Relaxed structures from a DFT study of C at the (10-12)[1-210] symmetric tilt grain boundary in hcp Ru

They can include metastable forms and reference structures, such as a clean host or a free molecule. Learned potentials proposed many of the starting structures, and made any amorphous part.

A periodic cell (1 C and 128 Ru atoms), relaxed in r2SCAN with the first 24 atoms held:
129
Lattice="5.4082 6.3328 0 -5.4082 6.3328 0 0 0 25.3881" pbc="T T T"
Ru 0 1.257 0
Ru -2.704 3.847 0
Ru 0 3.847 0
Ru 2.704 3.847 0
Ru -2.704 7.59 0
Ru 0 7.59 0
Ru 2.704 7.59 0
Ru 0 10.18 0
Ru -4.056 5.699 1.309
Ru -1.352 5.699 1.309
Ru 1.352 5.699 1.309
Ru 4.056 5.699 1.309
Ru -1.352 2.967 1.952
Ru 1.352 2.968 1.952
Ru -1.352 9.3 1.952
Ru 1.352 9.3 1.952
Ru -1.352 2.967 23.436
Ru 1.352 2.968 23.436
Ru -1.352 9.3 23.436
Ru 1.352 9.3 23.436
Ru -4.056 5.699 24.079
Ru -1.352 5.699 24.079
Ru 1.352 5.699 24.079
Ru 4.056 5.699 24.079
Ru 0 0.972 2.911
Ru -2.704 7.305 2.912
Ru 0.001 7.303 2.914
Ru 2.704 7.305 2.912
Ru -2.703 4.725 3.437
Ru 0.001 4.724 3.436
Ru 2.705 4.724 3.437
Ru 0.001 11.057 3.438
Ru -1.352 2.734 4.521
Ru 1.352 2.734 4.521
Ru -1.352 9.065 4.525
Ru 1.352 9.065 4.525
Ru -4.055 6.475 5.011
Ru -1.352 6.477 5.013
Ru 1.353 6.477 5.013
Ru 4.056 6.474 5.011
Ru -2.703 4.461 6.062
Ru 0 4.461 6.061
Ru 2.704 4.461 6.062
Ru 0.001 10.794 6.064
Ru 0.001 1.861 6.599
Ru -2.701 8.191 6.6
Ru 0.001 8.192 6.609
Ru 2.703 8.191 6.6
Ru -4.055 6.184 7.644
Ru 4.056 6.184 7.645
Ru -1.349 6.178 7.655
Ru 1.35 6.178 7.655
Ru -1.349 3.587 8.144
Ru 1.352 3.587 8.144
Ru -1.349 9.928 8.155
Ru 1.352 9.928 8.155
Ru 0.001 1.602 9.215
Ru -2.696 7.935 9.207
Ru 0.001 7.93 9.24
Ru 2.699 7.935 9.207
Ru -2.712 5.348 9.749
Ru 2.715 5.349 9.748
Ru 0.001 11.667 9.723
Ru 0.001 5.344 9.768
Ru -1.371 3.364 10.723
Ru 1.374 3.364 10.722
Ru -1.333 9.686 10.741
Ru 1.336 9.686 10.741
Ru -3.973 6.983 11.305
Ru 3.978 6.982 11.305
Ru -1.374 6.935 11.375
Ru 1.379 6.935 11.375
Ru 0 11.199 12.643
C 0.003 0.498 12.702
Ru 0.004 2.544 12.696
Ru -2.667 5.028 12.689
Ru 2.671 5.027 12.69
Ru 0.002 5.116 12.69
Ru 0.003 8.699 12.698
Ru -2.68 8.812 12.695
Ru 2.684 8.811 12.696
Ru -1.375 6.931 14.011
Ru 1.378 6.932 14.011
Ru -3.972 6.983 14.088
Ru 3.976 6.981 14.087
Ru -1.335 9.695 14.645
Ru 1.339 9.695 14.646
Ru -1.37 3.372 14.664
Ru 1.374 3.371 14.665
Ru 0.002 5.348 15.623
Ru -2.712 5.354 15.644
Ru 2.716 5.354 15.644
Ru 0.002 11.674 15.671
Ru 0.001 7.937 16.144
Ru 0.001 1.605 16.171
Ru -2.693 7.943 16.179
Ru 2.696 7.943 16.178
Ru -1.35 3.591 17.244
Ru 1.351 3.591 17.245
Ru -1.35 9.933 17.233
Ru 1.351 9.932 17.234
Ru -4.054 6.19 17.744
Ru -1.348 6.184 17.733
Ru 1.35 6.184 17.733
Ru 4.057 6.19 17.744
Ru 0.001 1.865 18.79
Ru -2.701 8.194 18.787
Ru 0.002 8.196 18.779
Ru 2.704 8.194 18.787
Ru -2.703 4.465 19.326
Ru 0.001 4.463 19.326
Ru 2.704 4.464 19.326
Ru 0.001 10.797 19.323
Ru -4.055 6.476 20.377
Ru -1.352 6.478 20.375
Ru 1.353 6.478 20.375
Ru 4.056 6.476 20.377
Ru -1.351 2.737 20.867
Ru 1.353 2.737 20.867
Ru -1.35 9.068 20.862
Ru 1.353 9.067 20.863
Ru -2.703 4.726 21.953
Ru 0.001 4.725 21.953
Ru 2.705 4.726 21.952
Ru 0.001 11.059 21.952
Ru 0 0.973 22.476
Ru -2.704 7.306 22.475
Ru 0.001 7.304 22.472
Ru 2.704 7.306 22.475

A periodic cell (1 C and 128 Ru atoms), relaxed in r2SCAN with the first 24 atoms held:
129
Lattice="5.4082 6.3328 0 -5.4082 6.3328 0 0 0 25.3881" pbc="T T T"
Ru 0 1.257 0
Ru -2.704 3.847 0
Ru 0 3.847 0
Ru 2.704 3.847 0
Ru -2.704 7.59 0
Ru 0 7.59 0
Ru 2.704 7.59 0
Ru 0 10.18 0
Ru -4.056 5.699 1.309
Ru -1.352 5.699 1.309
Ru 1.352 5.699 1.309
Ru 4.056 5.699 1.309
Ru -1.352 2.967 1.952
Ru 1.352 2.968 1.952
Ru -1.352 9.3 1.952
Ru 1.352 9.3 1.952
Ru -1.352 2.967 23.436
Ru 1.352 2.968 23.436
Ru -1.352 9.3 23.436
Ru 1.352 9.3 23.436
Ru -4.056 5.699 24.079
Ru -1.352 5.699 24.079
Ru 1.352 5.699 24.079
Ru 4.056 5.699 24.079
Ru 0 0.971 2.913
Ru -2.704 7.304 2.913
Ru 0.001 7.303 2.913
Ru 2.704 7.304 2.913
Ru -2.703 4.722 3.438
Ru 0.001 4.722 3.437
Ru 2.705 4.722 3.438
Ru 0.001 11.055 3.437
Ru -1.352 2.73 4.522
Ru 1.352 2.729 4.523
Ru -1.352 9.062 4.523
Ru 1.352 9.062 4.522
Ru -4.055 6.471 5.014
Ru -1.351 6.471 5.014
Ru 1.353 6.471 5.014
Ru 4.057 6.471 5.014
Ru -2.703 4.457 6.062
Ru 0.001 4.456 6.062
Ru 2.706 4.457 6.062
Ru 0.001 10.789 6.062
Ru 0.001 1.856 6.603
Ru -2.703 8.188 6.603
Ru 0.001 8.189 6.603
Ru 2.705 8.189 6.604
Ru -4.055 6.174 7.652
Ru -1.351 6.174 7.652
Ru 1.352 6.175 7.652
Ru 4.058 6.175 7.652
Ru -1.348 3.585 8.144
Ru 1.354 3.585 8.143
Ru -1.349 9.918 8.144
Ru 1.353 9.917 8.144
Ru 0.003 1.589 9.227
Ru -2.702 7.924 9.225
Ru 0 7.922 9.227
Ru 2.706 7.923 9.225
Ru -2.703 5.341 9.756
Ru 0.003 5.339 9.756
Ru 2.706 5.345 9.752
Ru 0 11.671 9.756
Ru -1.353 3.344 10.713
Ru 1.36 3.346 10.717
Ru -1.358 9.678 10.717
Ru 1.355 9.677 10.713
Ru -4.048 6.952 11.35
Ru -1.355 6.952 11.35
Ru 1.365 6.954 11.356
Ru 4.049 6.954 11.356
Ru 0.004 2.45 12.642
Ru -2.701 5.066 12.607
Ru 0.001 8.783 12.642
Ru 0.002 5.039 12.652
Ru 2.707 5.062 12.66
Ru -2.701 8.802 12.68
Ru 2.706 8.808 12.67
Ru 0.004 11.372 12.652
Ru -4.056 6.941 13.971
Ru -1.349 6.941 13.972
Ru 1.351 6.943 13.97
Ru 4.061 6.942 13.97
Ru -1.237 3.427 14.556
Ru 1.335 3.352 14.625
Ru -1.331 9.685 14.625
Ru 1.241 9.758 14.556
Ru 2.706 5.303 15.591
Ru -2.702 5.448 15.584
Ru 0.036 5.388 15.618
Ru -0.031 11.72 15.617
C -2.703 3.447 15.886
Ru 0.031 1.587 16.131
Ru -0.028 7.92 16.131
Ru -2.702 7.97 16.13
Ru 2.706 7.816 16.161
Ru 1.341 3.6 17.227
Ru -1.338 9.933 17.228
Ru -1.273 3.59 17.283
Ru 1.276 9.922 17.283
Ru -4.065 6.202 17.727
Ru -1.34 6.201 17.728
Ru 1.367 6.191 17.718
Ru 4.045 6.19 17.718
Ru 0.001 1.865 18.772
Ru -2.702 8.2 18.772
Ru 0.002 8.198 18.772
Ru 2.705 8.183 18.81
Ru -2.704 4.467 19.336
Ru 0.01 4.472 19.346
Ru 2.705 4.465 19.317
Ru -0.009 10.804 19.346
Ru -4.054 6.473 20.371
Ru -1.353 6.473 20.371
Ru 1.353 6.481 20.373
Ru 4.056 6.481 20.373
Ru -1.35 2.738 20.867
Ru 1.356 2.734 20.863
Ru -1.353 9.066 20.863
Ru 1.352 9.071 20.867
Ru 2.705 4.727 21.949
Ru -2.703 4.726 21.952
Ru 0.002 4.724 21.957
Ru -0.001 11.056 21.956
Ru 0.002 0.972 22.474
Ru -2.704 7.306 22.473
Ru -0.001 7.305 22.473
Ru 2.704 7.306 22.473

A periodic cell (1 C and 128 Ru atoms), relaxed in r2SCAN with the first 24 atoms held:
129
Lattice="5.4082 6.3328 0 -5.4082 6.3328 0 0 0 25.3881" pbc="T T T"
Ru 0 1.257 0
Ru -2.704 3.847 0
Ru 0 3.847 0
Ru 2.704 3.847 0
Ru -2.704 7.59 0
Ru 0 7.59 0
Ru 2.704 7.59 0
Ru 0 10.18 0
Ru -4.056 5.699 1.309
Ru -1.352 5.699 1.309
Ru 1.352 5.699 1.309
Ru 4.056 5.699 1.309
Ru -1.352 2.967 1.952
Ru 1.352 2.968 1.952
Ru -1.352 9.3 1.952
Ru 1.352 9.3 1.952
Ru -1.352 2.967 23.436
Ru 1.352 2.968 23.436
Ru -1.352 9.3 23.436
Ru 1.352 9.3 23.436
Ru -4.056 5.699 24.079
Ru -1.352 5.699 24.079
Ru 1.352 5.699 24.079
Ru 4.056 5.699 24.079
Ru 0 0.97 2.91
Ru -2.704 7.303 2.91
Ru 0.001 7.303 2.91
Ru 2.705 7.303 2.91
Ru -2.704 4.721 3.434
Ru 0.001 4.721 3.435
Ru 2.705 4.721 3.436
Ru 0 11.054 3.435
Ru -1.352 2.727 4.519
Ru 1.352 2.727 4.52
Ru -1.352 9.06 4.521
Ru 1.352 9.06 4.519
Ru -4.056 6.469 5.009
Ru -1.351 6.469 5.009
Ru 1.353 6.469 5.01
Ru 4.057 6.469 5.01
Ru -2.703 4.456 6.053
Ru 0.002 4.453 6.057
Ru 2.705 4.453 6.058
Ru 0.001 10.786 6.057
Ru 0.002 1.853 6.597
Ru -2.703 8.184 6.6
Ru 0 8.186 6.597
Ru 2.705 8.187 6.596
Ru -4.054 6.169 7.645
Ru -1.353 6.169 7.645
Ru 1.355 6.171 7.646
Ru 4.055 6.172 7.646
Ru -1.349 3.578 8.131
Ru 1.354 3.58 8.143
Ru -1.351 9.913 8.143
Ru 1.354 9.91 8.131
Ru 0.003 1.58 9.214
Ru -2.703 7.916 9.221
Ru 0 7.913 9.214
Ru 2.706 7.916 9.214
Ru 0.008 5.34 9.739
Ru -0.005 11.672 9.739
Ru -2.703 5.329 9.751
Ru 2.705 5.332 9.752
Ru -1.32 3.344 10.686
Ru 1.358 3.336 10.723
Ru -1.355 9.668 10.723
Ru 1.322 9.676 10.686
Ru 1.344 6.944 11.335
Ru 4.069 6.943 11.336
Ru -4.055 6.954 11.344
Ru -1.347 6.953 11.344
Ru -0.01 5.007 12.605
Ru 2.707 5.015 12.618
Ru -2.701 5.073 12.592
Ru 2.707 8.807 12.557
Ru 0.014 11.339 12.604
Ru 0.023 2.445 12.665
Ru -2.701 8.778 12.691
Ru -0.018 8.777 12.665
Ru -4.063 6.923 13.98
Ru -1.342 6.922 13.98
Ru 1.31 6.867 13.977
Ru 4.101 6.866 13.977
C 2.707 8.301 14.421
Ru 1.336 3.359 14.632
Ru -1.29 3.46 14.602
Ru -1.333 9.691 14.632
Ru 1.293 9.791 14.601
Ru 2.706 5.316 15.643
Ru -2.703 5.389 15.651
Ru 0.016 5.386 15.666
Ru -0.011 11.718 15.665
Ru -2.703 7.951 16.127
Ru 0.024 1.612 16.15
Ru -0.021 7.945 16.15
Ru 2.705 7.888 16.287
Ru -1.346 3.611 17.247
Ru 1.352 3.6 17.232
Ru -1.351 9.932 17.232
Ru 1.348 9.945 17.247
Ru -4.059 6.197 17.735
Ru -1.347 6.197 17.734
Ru 1.362 6.192 17.743
Ru 4.049 6.192 17.743
Ru 0.003 1.87 18.785
Ru -2.702 8.205 18.78
Ru 0.001 8.203 18.785
Ru 2.705 8.213 18.849
Ru -2.704 4.466 19.326
Ru -0.002 4.464 19.329
Ru 2.705 4.469 19.326
Ru 0.002 10.797 19.329
Ru -4.056 6.48 20.374
Ru -1.352 6.48 20.374
Ru 1.348 6.48 20.382
Ru 4.06 6.479 20.382
Ru -1.342 2.742 20.875
Ru 1.353 2.739 20.865
Ru -1.351 9.071 20.865
Ru 1.345 9.075 20.875
Ru -2.703 4.73 21.954
Ru 0.002 4.728 21.954
Ru 2.705 4.728 21.952
Ru 0 11.061 21.954
Ru 0.001 0.976 22.48
Ru -2.704 7.307 22.475
Ru -0.001 7.308 22.48
Ru 2.704 7.307 22.479

A periodic cell (1 C and 127 Ru atoms), relaxed in r2SCAN with the first 24 atoms held:
128
Lattice="5.4082 6.3328 0 -5.4082 6.3328 0 0 0 25.3881" pbc="T T T"
Ru 0 1.257 0
Ru -2.704 3.847 0
Ru 0 3.847 0
Ru 2.704 3.847 0
Ru -2.704 7.59 0
Ru 0 7.59 0
Ru 2.704 7.59 0
Ru 0 10.18 0
Ru -4.056 5.699 1.309
Ru -1.352 5.699 1.309
Ru 1.352 5.699 1.309
Ru 4.056 5.699 1.309
Ru -1.352 2.967 1.952
Ru 1.352 2.968 1.952
Ru -1.352 9.3 1.952
Ru 1.352 9.3 1.952
Ru -1.352 2.967 23.436
Ru 1.352 2.968 23.436
Ru -1.352 9.3 23.436
Ru 1.352 9.3 23.436
Ru -4.056 5.699 24.079
Ru -1.352 5.699 24.079
Ru 1.352 5.699 24.079
Ru 4.056 5.699 24.079
Ru 0 0.969 2.932
Ru -2.704 7.302 2.932
Ru 0.001 7.302 2.932
Ru 2.705 7.304 2.931
Ru -2.704 4.724 3.45
Ru 0.001 4.721 3.455
Ru 2.705 4.723 3.457
Ru 0 11.054 3.456
Ru -1.351 2.731 4.542
Ru 1.353 2.731 4.547
Ru -1.354 9.064 4.547
Ru 1.35 9.064 4.543
Ru -4.055 6.474 5.044
Ru -1.352 6.474 5.044
Ru 1.353 6.474 5.043
Ru 4.056 6.474 5.043
Ru -2.703 4.462 6.09
Ru 0.006 4.462 6.096
Ru 2.705 4.455 6.111
Ru -0.004 10.795 6.096
Ru 0.003 1.864 6.641
Ru -0.001 8.197 6.641
Ru 2.705 8.196 6.632
Ru -2.703 8.195 6.651
Ru -4.06 6.187 7.69
Ru -1.346 6.187 7.69
Ru 1.346 6.183 7.695
Ru 4.064 6.183 7.695
Ru -1.346 3.594 8.176
Ru 1.36 3.601 8.226
Ru -1.356 9.934 8.226
Ru 1.35 9.927 8.176
Ru 2.706 7.933 9.248
Ru 0.014 1.613 9.273
Ru -2.702 7.928 9.299
Ru -0.01 7.945 9.274
Ru 0.011 5.343 9.837
Ru -2.702 5.364 9.791
Ru 2.706 5.353 9.781
Ru -0.009 11.676 9.837
Ru -1.364 3.367 10.739
Ru 1.366 9.7 10.739
Ru 1.416 3.313 10.911
Ru -1.413 9.644 10.912
Ru -4.048 6.977 11.389
Ru -1.355 6.977 11.39
Ru 1.359 6.977 11.373
Ru 4.055 6.977 11.373
Ru -0.088 2.467 12.695
C 2.708 3.247 12.69
Ru -2.701 5.105 12.691
Ru -0.011 5.08 12.692
Ru 2.707 5.158 12.693
Ru 0.094 8.8 12.695
Ru 2.706 8.828 12.694
Ru 0.018 11.412 12.693
Ru -4.048 6.975 13.998
Ru -1.356 6.975 13.998
Ru 1.359 6.975 14.014
Ru 4.055 6.975 14.014
Ru 1.417 3.314 14.476
Ru -1.414 9.645 14.475
Ru -1.364 3.368 14.649
Ru 1.368 9.701 14.649
Ru 0.012 5.343 15.552
Ru -2.702 5.364 15.6
Ru 2.706 5.354 15.608
Ru -0.008 11.676 15.553
Ru 0.015 1.614 16.113
Ru -2.702 7.929 16.088
Ru -0.01 7.946 16.113
Ru 2.706 7.934 16.139
Ru -1.347 3.594 17.212
Ru 1.359 3.6 17.161
Ru -1.357 9.933 17.161
Ru 1.349 9.926 17.212
Ru -4.06 6.188 17.698
Ru -1.346 6.189 17.697
Ru 1.347 6.184 17.693
Ru 4.064 6.184 17.693
Ru 0.003 1.864 18.747
Ru -2.703 8.195 18.738
Ru 0 8.197 18.748
Ru 2.706 8.195 18.757
Ru -2.703 4.462 19.297
Ru 0.006 4.462 19.29
Ru 2.705 4.456 19.275
Ru -0.005 10.795 19.29
Ru -4.055 6.473 20.344
Ru -1.351 6.473 20.344
Ru 1.353 6.473 20.345
Ru 4.057 6.473 20.345
Ru -1.35 2.732 20.845
Ru 1.355 2.731 20.841
Ru -1.353 9.064 20.841
Ru 1.352 9.065 20.845
Ru -2.703 4.723 21.938
Ru 0.002 4.721 21.933
Ru 2.705 4.722 21.932
Ru 0 11.054 21.933
Ru 0 0.97 22.454
Ru -2.704 7.302 22.453
Ru 0.001 7.302 22.454
Ru 2.705 7.303 22.455

A periodic cell (1 C and 128 Ru atoms), relaxed in r2SCAN with the first 24 atoms held:
129
Lattice="5.4082 6.3328 0 -5.4082 6.3328 0 0 0 25.3881" pbc="T T T"
Ru 0 1.257 0
Ru -2.704 3.847 0
Ru 0 3.847 0
Ru 2.704 3.847 0
Ru -2.704 7.59 0
Ru 0 7.59 0
Ru 2.704 7.59 0
Ru 0 10.18 0
Ru -4.056 5.699 1.309
Ru -1.352 5.699 1.309
Ru 1.352 5.699 1.309
Ru 4.056 5.699 1.309
Ru -1.352 2.967 1.952
Ru 1.352 2.968 1.952
Ru -1.352 9.3 1.952
Ru 1.352 9.3 1.952
Ru -1.352 2.967 23.436
Ru 1.352 2.968 23.436
Ru -1.352 9.3 23.436
Ru 1.352 9.3 23.436
Ru -4.056 5.699 24.079
Ru -1.352 5.699 24.079
Ru 1.352 5.699 24.079
Ru 4.056 5.699 24.079
Ru 0.001 0.97 2.914
Ru -2.704 7.303 2.914
Ru -0.001 7.305 2.909
Ru 2.705 7.304 2.909
Ru -2.703 4.723 3.436
Ru 0.001 4.724 3.436
Ru 2.705 4.724 3.436
Ru 0.001 11.056 3.436
Ru -1.352 2.734 4.521
Ru 1.352 2.73 4.528
Ru -1.352 9.066 4.521
Ru 1.352 9.073 4.515
Ru -4.056 6.479 5.01
Ru -1.351 6.476 5.01
Ru 1.353 6.477 5.006
Ru 4.056 6.476 5.01
Ru -2.704 4.46 6.059
Ru 0.002 4.461 6.061
Ru 2.703 4.461 6.061
Ru 0.001 10.793 6.058
Ru 0.001 1.859 6.609
Ru -2.703 8.191 6.609
Ru 0 8.193 6.596
Ru 2.706 8.193 6.596
Ru -1.352 6.182 7.643
Ru 1.353 6.184 7.634
Ru 4.058 6.183 7.643
Ru -4.056 6.178 7.656
Ru 1.354 9.928 8.137
Ru -1.346 3.596 8.152
Ru 1.354 3.588 8.155
Ru -1.356 9.929 8.152
Ru -0.003 1.593 9.236
Ru -2.699 7.926 9.236
Ru -0.021 7.933 9.19
Ru 2.728 7.933 9.191
Ru -0.001 5.346 9.729
Ru 2.709 5.346 9.729
Ru -2.688 5.343 9.756
Ru -0.013 11.675 9.756
Ru -1.33 3.344 10.732
Ru 1.353 3.34 10.739
Ru -1.372 9.676 10.732
Ru 1.353 9.71 10.721
Ru 1.354 7.145 11.186
Ru -4.054 6.923 11.369
Ru -1.349 6.964 11.352
Ru 4.058 6.964 11.353
Ru 0.021 2.379 12.694
Ru -0.158 4.839 12.69
Ru 2.869 4.838 12.691
Ru -2.718 5.089 12.688
C 1.356 5.958 12.697
Ru -2.719 8.711 12.694
Ru 0.01 8.834 12.694
Ru 2.699 8.834 12.695
Ru 0.02 11.423 12.693
Ru -4.054 6.92 14.018
Ru -1.35 6.961 14.034
Ru 4.058 6.962 14.034
Ru 1.354 7.146 14.203
Ru 1.354 3.341 14.65
Ru -1.33 3.346 14.655
Ru -1.371 9.679 14.656
Ru 1.354 9.713 14.666
Ru -2.688 5.344 15.635
Ru -0.011 11.677 15.635
Ru 0 5.348 15.66
Ru 2.709 5.347 15.659
Ru -0.003 1.595 16.149
Ru -2.698 7.928 16.149
Ru -0.022 7.936 16.197
Ru 2.728 7.936 16.197
Ru -1.346 3.597 17.235
Ru 1.353 3.589 17.233
Ru -1.357 9.929 17.236
Ru 1.353 9.929 17.25
Ru -4.055 6.181 17.733
Ru -1.351 6.185 17.745
Ru 4.058 6.186 17.745
Ru 1.353 6.186 17.753
Ru 0.002 1.86 18.78
Ru -2.702 8.192 18.78
Ru 0.001 8.193 18.793
Ru 2.707 8.193 18.794
Ru -2.705 4.461 19.328
Ru 0.002 4.462 19.325
Ru 2.703 4.462 19.326
Ru 0.001 10.794 19.328
Ru -4.056 6.478 20.377
Ru -1.351 6.475 20.378
Ru 1.353 6.476 20.381
Ru 4.056 6.475 20.378
Ru -1.35 2.735 20.866
Ru 1.353 2.731 20.86
Ru -1.351 9.067 20.866
Ru 1.353 9.073 20.873
Ru -2.703 4.724 21.953
Ru 0.002 4.725 21.953
Ru 2.705 4.724 21.953
Ru 0.001 11.057 21.953
Ru 0.001 0.97 22.472
Ru -2.704 7.303 22.472
Ru -0.001 7.306 22.477
Ru 2.705 7.306 22.477

A periodic cell (1 C and 127 Ru atoms), relaxed in r2SCAN with the first 24 atoms held:
128
Lattice="5.4082 6.3328 0 -5.4082 6.3328 0 0 0 25.3881" pbc="T T T"
Ru 0 1.257 0
Ru -2.704 3.847 0
Ru 0 3.847 0
Ru 2.704 3.847 0
Ru -2.704 7.59 0
Ru 0 7.59 0
Ru 2.704 7.59 0
Ru 0 10.18 0
Ru -4.056 5.699 1.309
Ru -1.352 5.699 1.309
Ru 1.352 5.699 1.309
Ru 4.056 5.699 1.309
Ru -1.352 2.967 1.952
Ru 1.352 2.968 1.952
Ru -1.352 9.3 1.952
Ru 1.352 9.3 1.952
Ru -1.352 2.967 23.436
Ru 1.352 2.968 23.436
Ru -1.352 9.3 23.436
Ru 1.352 9.3 23.436
Ru -4.056 5.699 24.079
Ru -1.352 5.699 24.079
Ru 1.352 5.699 24.079
Ru 4.056 5.699 24.079
Ru -0.001 0.969 2.924
Ru -2.704 7.301 2.926
Ru 0.001 7.301 2.926
Ru 2.705 7.301 2.924
Ru -2.702 4.72 3.447
Ru -0.001 4.721 3.447
Ru 2.703 4.721 3.451
Ru 0.002 11.054 3.451
Ru -1.352 2.727 4.541
Ru 1.35 2.733 4.534
Ru -1.352 9.06 4.537
Ru 1.353 9.066 4.534
Ru -4.058 6.469 5.034
Ru -1.351 6.467 5.026
Ru 1.355 6.469 5.035
Ru 4.057 6.476 5.027
Ru -2.704 4.453 6.083
Ru 0.002 4.452 6.083
Ru 2.708 4.457 6.088
Ru -0.002 10.789 6.088
Ru 0.001 1.851 6.628
Ru -2.7 8.194 6.627
Ru -0.002 8.194 6.627
Ru 2.705 8.184 6.627
Ru -4.039 6.209 7.678
Ru -1.351 6.177 7.67
Ru 1.337 6.209 7.678
Ru 4.058 6.152 7.683
Ru -1.35 3.58 8.165
Ru 1.366 3.594 8.177
Ru -1.349 9.922 8.182
Ru 1.342 9.927 8.177
Ru 0.009 1.585 9.248
Ru 2.7 7.917 9.248
Ru -2.694 7.93 9.275
Ru -0.005 7.93 9.275
Ru 2.746 5.291 9.797
Ru -2.702 5.354 9.775
Ru 0.002 5.354 9.775
Ru -0.039 11.625 9.797
Ru 1.33 3.345 10.742
Ru -1.35 3.392 10.728
Ru 1.376 9.677 10.742
C 4.058 4.971 11.385
Ru -1.349 6.91 11.41
Ru -4.036 6.972 11.367
Ru 1.339 6.972 11.367
Ru 4.06 7.01 11.362
Ru -2.645 8.815 12.574
Ru -0.051 8.813 12.575
Ru -0.044 2.483 12.689
Ru -2.707 5.065 12.704
Ru 0.011 5.066 12.702
Ru 2.754 8.816 12.689
Ru 2.667 5.053 12.824
Ru 0.045 11.386 12.822
Ru -4.023 7.037 13.99
Ru -1.35 6.97 14.003
Ru 1.326 7.037 13.99
Ru 4.059 7.033 14.06
Ru 1.374 3.362 14.608
Ru -1.35 9.672 14.602
Ru 1.335 9.695 14.608
Ru -1.35 3.368 14.657
Ru -2.715 5.356 15.593
Ru 0.015 5.356 15.593
Ru 2.705 5.352 15.597
Ru 0.003 11.685 15.597
Ru 0.011 1.603 16.146
Ru -2.702 7.94 16.123
Ru 0.003 7.939 16.122
Ru 2.697 7.936 16.146
Ru -1.351 3.601 17.224
Ru 1.357 3.604 17.204
Ru -1.35 9.941 17.205
Ru 1.351 9.937 17.205
Ru -4.053 6.191 17.711
Ru -1.35 6.187 17.704
Ru 1.352 6.191 17.711
Ru 4.058 6.203 17.718
Ru 0.005 1.866 18.765
Ru -2.7 8.201 18.761
Ru 0 8.202 18.761
Ru 2.703 8.198 18.765
Ru -2.704 4.463 19.302
Ru 0.002 4.463 19.302
Ru 2.705 4.464 19.3
Ru 0.001 10.797 19.3
Ru -4.055 6.478 20.357
Ru -1.351 6.481 20.358
Ru 1.353 6.477 20.357
Ru 4.057 6.476 20.358
Ru -1.351 2.737 20.855
Ru 1.354 2.736 20.853
Ru -1.351 9.069 20.85
Ru 1.352 9.069 20.853
Ru -2.703 4.724 21.94
Ru 0.001 4.723 21.94
Ru 2.705 4.726 21.938
Ru 0.001 11.058 21.939
Ru 0 0.972 22.463
Ru -2.703 7.304 22.463
Ru 0 7.304 22.462
Ru 2.705 7.305 22.463

A periodic cell (1 C and 127 Ru atoms), relaxed in r2SCAN with the first 24 atoms held:
128
Lattice="5.4082 6.3328 0 -5.4082 6.3328 0 0 0 25.3881" pbc="T T T"
Ru 0 1.257 0
Ru -2.704 3.847 0
Ru 0 3.847 0
Ru 2.704 3.847 0
Ru -2.704 7.59 0
Ru 0 7.59 0
Ru 2.704 7.59 0
Ru 0 10.18 0
Ru -4.056 5.699 1.309
Ru -1.352 5.699 1.309
Ru 1.352 5.699 1.309
Ru 4.056 5.699 1.309
Ru -1.352 2.967 1.952
Ru 1.352 2.968 1.952
Ru -1.352 9.3 1.952
Ru 1.352 9.3 1.952
Ru -1.352 2.967 23.436
Ru 1.352 2.968 23.436
Ru -1.352 9.3 23.436
Ru 1.352 9.3 23.436
Ru -4.056 5.699 24.079
Ru -1.352 5.699 24.079
Ru 1.352 5.699 24.079
Ru 4.056 5.699 24.079
Ru -0.007 1.003 2.915
Ru -2.705 7.336 2.901
Ru 0.007 7.336 2.914
Ru 2.704 7.331 2.936
Ru -2.703 4.768 3.449
Ru 0.003 4.768 3.457
Ru 2.705 4.767 3.47
Ru -0.002 11.101 3.457
Ru -1.345 2.796 4.556
Ru 1.349 2.8 4.554
Ru -1.349 9.133 4.554
Ru 1.345 9.129 4.555
Ru -4.057 6.548 4.988
Ru -1.349 6.548 4.988
Ru 1.359 6.562 5.05
Ru 4.051 6.562 5.051
Ru -2.703 4.575 6.068
Ru 0.01 4.586 6.09
Ru 2.705 4.576 6.118
Ru -0.009 10.918 6.091
Ru 2.706 8.338 6.649
Ru -0.014 1.999 6.701
Ru 0.016 8.332 6.7
Ru -2.703 8.351 6.663
Ru -4.045 6.357 7.56
Ru -1.363 6.356 7.559
Ru 1.42 6.323 7.751
Ru 3.988 6.321 7.755
Ru -1.344 3.715 8.195
Ru 1.354 3.688 8.211
Ru -1.351 10.021 8.211
Ru 1.348 10.048 8.195
C 2.708 6.338 9.549
Ru 2.707 8.25 9.512
Ru 0.019 1.851 9.551
Ru -2.702 5.601 9.55
Ru -0.091 5.57 9.553
Ru -2.701 8.211 9.562
Ru -0.013 8.183 9.55
Ru 0.097 11.903 9.554
Ru -1.369 3.756 10.827
Ru 1.367 3.799 10.818
Ru -1.363 10.131 10.818
Ru 1.373 10.088 10.827
Ru 1.414 6.494 11.312
Ru 3.999 6.494 11.313
Ru -4.039 6.57 11.478
Ru -1.365 6.57 11.478
Ru -0.002 2.22 12.404
Ru 0.007 8.553 12.404
Ru -2.703 8.573 12.454
Ru 2.706 8.565 12.469
Ru 2.707 4.817 12.929
Ru -0.008 11.176 12.95
Ru -2.701 4.831 12.976
Ru 0.014 4.843 12.95
Ru -4.058 6.836 14.04
Ru -1.346 6.836 14.04
Ru 1.36 6.838 13.997
Ru 4.052 6.837 13.997
Ru -1.343 3.107 14.532
Ru 1.348 3.113 14.538
Ru -1.344 9.446 14.537
Ru 1.347 9.44 14.532
Ru -2.702 5.141 15.598
Ru 0.003 5.143 15.589
Ru 2.706 5.141 15.583
Ru 0 11.476 15.589
Ru -0.003 1.418 16.116
Ru 2.706 7.745 16.103
Ru -2.702 7.751 16.119
Ru 0.007 7.751 16.116
Ru -1.35 3.446 17.172
Ru 1.354 3.447 17.173
Ru -1.352 9.78 17.173
Ru 1.352 9.78 17.173
Ru -4.055 6.051 17.698
Ru -1.351 6.051 17.699
Ru 1.354 6.051 17.695
Ru 4.056 6.051 17.695
Ru 0 1.747 18.755
Ru -2.704 8.083 18.759
Ru 0.001 8.08 18.755
Ru 2.704 8.082 18.754
Ru -2.703 4.358 19.279
Ru 0 4.355 19.278
Ru 2.705 4.355 19.279
Ru 0.001 10.688 19.278
Ru -4.057 6.391 20.344
Ru -1.351 6.391 20.344
Ru 1.353 6.39 20.34
Ru 4.056 6.39 20.34
Ru -1.352 2.659 20.843
Ru 1.352 2.658 20.842
Ru -1.351 8.991 20.842
Ru 1.353 8.992 20.843
Ru -2.705 4.667 21.922
Ru 0 4.666 21.921
Ru 2.704 4.667 21.922
Ru 0 10.999 21.921
Ru -0.001 0.938 22.453
Ru -2.704 7.271 22.453
Ru 0.001 7.27 22.453
Ru 2.704 7.271 22.452
